Relaxed surfaces of Co6Sn2B (Fm-3m)

Miller indices refer to the conventional cell with roughly a = 7.6 Å. A slab's termination, or an adsorbate's site, needn't be the most stable one. Unless it was free, the lattice is the bulk crystal's, which may come from another functional.

A (111) slab with Cl added as an adsorbate (6 B, 1 Cl, 36 Co and 12 Sn atoms, net moment 9.1 μB), relaxed in r2SCAN with the first 27 atoms held:
55
Lattice="0 9.2102 0 -7.9763 4.6051 0 0 0 20.9003" pbc="T T F"
Sn 0 0 5.728
Sn -2.659 4.605 5.728
Sn -5.318 9.21 5.728
Co -4.055 2.341 5.938
Co -1.263 2.341 5.938
Co -5.318 4.528 5.938
Co 0 4.528 5.938
Co -6.713 6.946 5.938
Co -3.922 6.946 5.938
Co -1.396 6.946 5.938
Co -2.659 9.133 5.938
Co -6.58 11.551 5.938
B -2.659 1.535 7.046
B -5.318 6.14 7.046
B 0 6.14 7.046
Co -1.257 0.726 8.143
Co -2.659 3.154 8.143
Co -6.719 5.331 8.143
Co -3.916 5.331 8.143
Co -1.402 5.331 8.143
Co -5.318 7.759 8.143
Co 0 7.759 8.143
Co -6.575 9.936 8.143
Co -4.061 9.936 8.143
Sn -5.318 3.07 8.18
Sn 0 3.07 8.18
Sn -2.659 7.675 8.18
Sn -5.31 6.155 10.224
Sn -7.972 10.734 10.231
Sn -2.668 10.744 10.23
Co -0.003 1.449 10.272
Co -6.722 3.896 10.268
Co -3.92 3.903 10.265
Co -1.386 3.85 10.263
Co -2.644 6.061 10.272
Co -6.564 8.48 10.271
Co -4.061 8.489 10.274
Co -1.266 8.468 10.26
Co -5.323 10.683 10.266
B -5.313 3.076 11.385
B -7.953 7.68 11.39
B -2.675 7.678 11.389
Co -3.899 2.272 12.461
Co -1.363 2.261 12.494
Co -5.314 4.684 12.471
Co -6.568 6.864 12.486
Co -4.062 6.867 12.486
Co -1.291 6.865 12.496
Co -7.914 9.305 12.473
Co -2.711 9.307 12.468
Co -6.731 11.482 12.461
Sn -2.592 4.573 12.618
Sn -0.061 9.179 12.623
Sn -5.313 9.278 12.664
Cl -5.314 6.111 14.317

A (311) slab (6 B, 36 Co and 12 Sn atoms, net moment 1.9 μB), relaxed in r2SCAN:
54
Lattice="5.3175 0 0 2.6588 8.8323 0 0 0 26.7924" pbc="T T F"
Sn 5.318 3.045 7.027
Co 2.659 2.897 7.423
Co 4.038 7.522 7.378
Co 6.597 7.522 7.378
B 5.318 0.103 7.565
Sn 2.659 5.472 8.079
Co 5.318 5.565 8.134
Co 1.382 1.199 8.359
Co 3.936 1.199 8.359
Co 1.36 3.543 9.374
Co 3.957 3.543 9.374
Co 2.659 8.004 9.445
Sn 5.318 8.045 9.533
B 5.318 4.831 9.952
Co 2.659 1.658 10.526
Co 3.902 6.067 10.501
Co 6.733 6.067 10.501
Sn 5.318 1.601 10.581
Sn 2.659 4.025 11.685
Co 5.318 3.989 11.723
Co 3.925 8.379 11.702
Co 6.71 8.379 11.702
B 2.659 0.801 12.29
Co 2.659 6.452 12.744
Sn 5.318 6.405 12.78
Co 1.273 2.063 12.855
Co 4.044 2.063 12.855
Co 4.044 4.354 13.938
Co 6.591 4.354 13.938
Sn 5.318 0.013 14.012
Co 5.318 8.798 14.049
B 2.659 5.616 14.503
Sn 2.659 2.392 15.108
Co 5.318 2.429 15.069
Co 4.051 6.87 15.091
Co 6.584 6.87 15.091
Sn 5.318 4.816 16.211
Co 1.415 0.35 16.292
Co 3.902 0.35 16.292
Co 2.659 4.759 16.267
B 5.318 1.586 16.841
Sn 2.659 7.204 17.26
Co 5.318 7.245 17.347
Co 1.36 2.874 17.418
Co 3.957 2.874 17.418
Co 3.936 5.218 18.433
Co 6.7 5.218 18.433
Sn 2.659 0.945 18.713
Co 5.318 0.852 18.659
B 5.318 6.314 19.227
Co 2.659 3.521 19.369
Co 3.938 7.728 19.414
Co 6.697 7.728 19.414
Sn 5.318 3.372 19.765

A (511) slab (8 B, 48 Co and 16 Sn atoms, net moment 0.1 μB), relaxed in r2SCAN with the first 24 atoms held:
72
Lattice="5.3175 0 0 -2.6588 13.8244 0 0 0 25.8926" pbc="T T F"
Co 2.659 9.226 10.856
Co 0 6.634 11.431
Sn 2.659 6.647 11.509
Co -1.38 13.615 11.486
Co 1.38 13.615 11.486
B 0 12.281 11.867
Sn 0 4.092 12.226
Co -1.38 10.947 12.249
Co 1.38 10.947 12.249
Co 2.659 4.104 12.304
Co 0 1.512 12.879
Co -1.38 8.493 12.935
Co 1.38 8.493 12.935
Sn 2.659 1.524 12.958
B 0 7.159 13.316
Co 1.38 5.825 13.697
Co 3.937 5.825 13.697
Sn 2.659 12.794 13.674
Co 0 12.806 13.753
Co 2.659 10.214 14.328
Co 1.38 3.37 14.383
Co 3.937 3.37 14.383
Sn 0 10.226 14.407
B 0 2.036 14.765
Co 1.353 1.194 7.275
Co 3.939 1.224 7.271
B 2.608 13.63 7.376
Sn 2.664 5.86 7.741
Co 1.132 12.348 7.885
Co -1.269 12.383 7.942
Co 0.004 5.857 8.197
Sn 0.006 3.185 8.327
Co 2.663 3.033 8.501
Co -1.183 10.103 8.55
Co 1.235 10.088 8.591
B 2.667 8.725 8.786
Co -1.239 7.478 9.337
Co 1.248 7.47 9.338
Co -0.001 0.47 9.376
Sn 2.654 0.477 9.373
Co 1.305 4.927 9.99
Co 4.013 4.928 9.986
Co -0.005 11.739 10.015
Sn 2.649 11.762 10.095
B 2.661 3.563 10.403
Co 1.219 2.264 10.736
Co 4.096 2.26 10.733
Sn -0.001 9.235 10.827
Sn 2.658 7.674 15.121
Co 1.37 0.702 15.175
Co 3.948 0.703 15.175
Co -0.001 7.714 15.192
Sn 0 5.111 15.789
Co 2.658 5.118 15.824
Co -1.271 12.076 15.826
Co 1.267 12.077 15.825
B 2.657 10.743 16.187
Co -1.292 9.41 16.627
Co 1.288 9.411 16.627
Co 0 2.542 16.662
Sn 2.658 2.486 16.685
Co -0.001 13.689 17.084
Co -1.23 6.93 17.285
Co 1.228 6.93 17.284
Sn 0 0.014 17.44
Co 1.272 4.336 17.907
Co 4.045 4.336 17.907
B 2.658 5.715 17.852
Co 2.653 11.306 17.985
Sn -0.005 11.273 18.173
Co 0 8.562 18.449
Sn 2.658 8.55 18.86

A (511) slab (8 B, 48 Co and 16 Sn atoms, net moment 1.1 μB), relaxed in r2SCAN:
72
Lattice="5.3175 0 0 -2.6588 13.8244 0 0 0 25.2946" pbc="T T F"
Sn 0 13.482 6.992
Co 2.659 13.271 7.205
Co 1.383 6.309 7.348
Co 3.935 6.309 7.348
B 0 4.917 7.479
Sn 2.659 10.719 7.715
Co 1.48 3.674 8
Co 3.838 3.674 8
Co 0 10.985 8.207
Sn 0 8.243 8.42
Co 2.659 8.147 8.523
Co 1.444 1.4 8.57
Co 3.873 1.4 8.57
B 0 0.124 8.965
Co -1.315 12.551 9.349
Co 1.315 12.551 9.349
Co 0 5.569 9.467
Sn 2.659 5.603 9.48
Co -1.308 10.003 9.984
Co 1.308 10.003 9.984
Co 2.659 3.069 10.144
Sn 0 3.04 10.158
B 2.659 8.642 10.417
Sn 2.659 0.542 10.824
Co -1.218 7.369 10.824
Co 1.218 7.369 10.824
Co 0 0.545 10.871
Co 0 11.744 11.377
Sn 2.659 11.755 11.515
Co 1.267 4.891 11.594
Co 4.05 4.891 11.594
B 2.659 3.575 12.038
Co 2.659 9.188 12.317
Sn 0 9.251 12.251
Co 1.266 2.244 12.358
Co 4.052 2.244 12.358
Co -1.393 13.617 12.937
Co 1.393 13.617 12.937
Sn 2.659 6.61 13.044
Co 0 6.672 12.977
B 0 12.285 13.257
Co -1.391 10.97 13.701
Co 1.391 10.97 13.701
Sn 0 4.105 13.78
Co 2.659 4.116 13.918
Co 0 1.492 14.423
Sn 2.659 1.495 14.471
Co -1.441 8.491 14.47
Co 1.441 8.491 14.47
B 0 7.219 14.877
Sn 2.659 12.821 15.137
Co 0 12.792 15.15
Co 1.351 5.858 15.311
Co 3.966 5.858 15.311
Sn 0 10.258 15.815
Co 2.659 10.291 15.827
Co 1.344 3.31 15.946
Co 3.974 3.31 15.946
B 0 1.913 16.329
Co 1.444 0.636 16.724
Co 3.873 0.636 16.724
Co 0 7.714 16.771
Sn 2.659 7.618 16.875
Co 2.659 4.875 17.088
Co -1.179 12.187 17.294
Co 1.179 12.187 17.294
Sn 0 5.142 17.579
B 2.659 10.944 17.816
Co -1.276 9.552 17.947
Co 1.276 9.552 17.947
Co 0 2.59 18.089
Sn 2.659 2.379 18.302

A (531) slab (8 B, 48 Co and 16 Sn atoms, net moment 0.1 μB), relaxed in r2SCAN:
72
Lattice="9.2102 0 0 -1.535 9.0952 0 0 0 25.1553" pbc="T T F"
Co 0.683 4.743 7.558
Sn 4.439 2.485 7.666
B 1.703 3.144 7.887
Co -0.791 6.757 7.889
Co -0.058 2.274 7.972
Sn 7.419 4.327 8.177
Co 6.916 9.088 8.456
Co 3.02 4.433 8.56
Co 3.7 0.133 8.684
Sn 1.667 6.679 8.841
Co 6.864 1.905 8.991
Co 2.253 1.872 9.202
Co 6.118 6.403 9.175
B 7.653 7.572 9.425
Sn 4.596 8.52 9.547
Co 5.272 4.077 9.626
Co 0.034 8.712 9.586
Co 0.658 4.142 9.788
Co 3.851 6.096 10.225
Co 4.527 1.544 10.337
Co -0.718 6.029 10.367
Sn -0.052 1.582 10.451
B 6.116 2.639 10.654
Co 2.273 8.266 10.915
Co 7.7 3.726 10.951
Sn 3.07 3.647 11.056
Co 6.872 8.217 11.113
Co 1.464 5.714 11.502
Co 2.328 1.142 11.607
Co 6.892 1.111 11.614
Sn 6.111 5.717 11.677
B 3.074 6.768 11.886
Co 0.766 3.294 12.226
Sn 0.006 7.808 12.243
Co 4.66 7.865 12.205
Co 5.338 3.292 12.339
Co -0.733 5.299 12.816
Sn 4.599 0.783 12.913
Co 3.839 5.296 12.93
Co -0.054 0.726 12.95
B 1.531 1.823 13.269
Sn 7.704 2.874 13.478
Co 2.277 7.449 13.548
Co 6.923 7.48 13.541
Co 3.142 2.877 13.653
Co 6.944 0.374 14.043
Sn 1.536 4.944 14.099
Co 2.333 0.325 14.24
Co 6.115 4.865 14.204
B 7.7 5.952 14.501
Sn 4.657 7.009 14.705
Co 5.323 2.562 14.788
Co 0.078 7.046 14.818
Co 0.754 2.495 14.93
Co 3.948 4.449 15.367
Co -0.667 4.514 15.529
Sn 0.009 0.071 15.609
Co 3.037 8.974 15.569
B 6.162 1.019 15.731
Co 7.698 2.188 15.981
Co 2.352 6.719 15.954
Co 6.951 6.686 16.164
Sn 2.938 1.912 16.314
Co 0.905 8.457 16.471
Co 1.585 4.158 16.595
Co 5.365 8.598 16.699
Sn 6.396 4.264 16.978
Co 4.663 6.317 17.183
Co 5.397 1.834 17.267
B 2.902 5.447 17.268
Sn 0.166 6.105 17.489
Co 3.922 3.848 17.598
